Relaxed crystal structures

CdSbS2Br (C2/m), relaxed in r2SCAN+D4:
{"group": "C2/m", "cell": {"a": 12.949, "b": 3.931, "c": 9.709, "beta": 88.48}, "sites": [["Cd", "2a", 0, 0, 0], ["Cd", "2c", 0, 0, 0.5], ["Sb", "4i", 0.2134, 0.5, 0.1868], ["S", "4i", 0.0842, 0, 0.2404], ["S", "4i", 0.1456, 0.5, 0.9497], ["Br", "4i", 0.1355, 0.5, 0.575]]}

Sb2AsS2 (C2/m), relaxed in r2SCAN+D4:
{"group": "C2/m", "cell": {"a": 10.919, "b": 3.948, "c": 12.594, "beta": 114.56}, "sites": [["Sb", "4i", 0.4093, 0, 0.1011], ["Sb", "4i", 0.281, 0.5, 0.3304], ["As", "4i", 0.3835, 0, 0.4879], ["S", "4i", 0.1749, 0, 0.0739], ["S", "4i", 0.4655, 0.5, 0.2625]]}

CdSb2S4 (C2/m), relaxed in r2SCAN+D4:
{"group": "C2/m", "cell": {"a": 12.921, "b": 3.852, "c": 7.958, "beta": 106.79}, "sites": [["Cd", "2a", 0, 0, 0], ["Sb", "4i", 0.2522, 0.5, 0.24], ["S", "4i", 0.142, 0, 0.3216], ["S", "4i", 0.1294, 0.5, 0.936]]}

HgSb2S4 (C2/m), relaxed in r2SCAN+D4:
{"group": "C2/m", "cell": {"a": 14.41, "b": 3.95, "c": 8.053, "beta": 119.33}, "sites": [["Hg", "2a", 0, 0, 0], ["Sb", "4i", 0.2711, 0.5, 0.2276], ["S", "4i", 0.1626, 0, 0.2903], ["S", "4i", 0.134, 0.5, 0.8912]]}

Cd3Sb2S4Br4 (C2/m), relaxed in r2SCAN+D4:
{"group": "C2/m", "cell": {"a": 14.379, "b": 3.9, "c": 13.236, "beta": 110.34}, "sites": [["Cd", "2a", 0, 0, 0], ["Cd", "4i", 0.1983, 0.5, 0.2428], ["Sb", "4i", 0.3713, 0, 0.4758], ["S", "4i", 0.3918, 0.5, 0.3568], ["S", "4i", 0.1908, 0, 0.3821], ["Br", "4i", 0.205, 0, 0.0966], ["Br", "4i", 0.9913, 0.5, 0.1469]]}

CdSb2S3Br2 (P21/m), relaxed in r2SCAN+D4:
{"group": "P2_1/m", "cell": {"a": 6.111, "b": 3.876, "c": 18.169, "beta": 94.51}, "sites": [["Cd", "2e", 0.9698, 0.25, 0.4029], ["Sb", "2e", 0.2675, 0.25, 0.0374], ["Sb", "2e", 0.0263, 0.75, 0.2091], ["S", "2e", 0.8898, 0.25, 0.0705], ["S", "2e", 0.3654, 0.75, 0.1343], ["S", "2e", 0.2055, 0.25, 0.2814], ["Br", "2e", 0.7044, 0.75, 0.3358], ["Br", "2e", 0.2466, 0.75, 0.4673]]}

CdSb2S3Br2 (C2/m), relaxed in r2SCAN+D4:
{"group": "I2/m", "cell": {"a": 12.172, "b": 3.906, "c": 18.089, "beta": 96.26}, "sites": [["Cd", "4i", 0.2076, 0, 0.6478], ["Sb", "4i", 0.3836, 0, 0.2941], ["Sb", "4i", 0.2404, 0.5, 0.4519], ["S", "4i", 0.1888, 0, 0.3171], ["S", "4i", 0.417, 0.5, 0.3956], ["S", "4i", 0.3212, 0, 0.5327], ["Br", "4i", 0.0617, 0.5, 0.6014], ["Br", "4i", 0.3632, 0.5, 0.7107]]}

CdSb2S3I2 (C2/m), relaxed in r2SCAN+D4:
{"group": "I2/m", "cell": {"a": 13.064, "b": 3.985, "c": 18.446, "beta": 93.17}, "sites": [["Cd", "4i", 0.209, 0, 0.6458], ["Sb", "4i", 0.3722, 0, 0.29], ["Sb", "4i", 0.2359, 0.5, 0.4487], ["S", "4i", 0.1905, 0, 0.3165], ["S", "4i", 0.4002, 0.5, 0.3879], ["S", "4i", 0.3088, 0, 0.5239], ["I", "4i", 0.0561, 0.5, 0.6031], ["I", "4i", 0.3672, 0.5, 0.7021]]}
